Relaxed structures from a DFT study of B13N2 (R-3m)

They can include metastable forms and reference structures, such as a clean host or a free molecule. Learned potentials proposed many of the starting structures, and made any amorphous part.

A crystal (B13N2), relaxed in rev-vdW-DF2:
{"group": "R-3m", "cell": {"a": 5.481, "c": 12.397}, "sites": [["B", "3b", 0, 0, 0.5], ["B", "18h", 0.0112, 0.5056, 0.3089], ["B", "18h", 0.109, 0.2179, 0.8866], ["N", "6c", 0, 0, 0.3848]]}
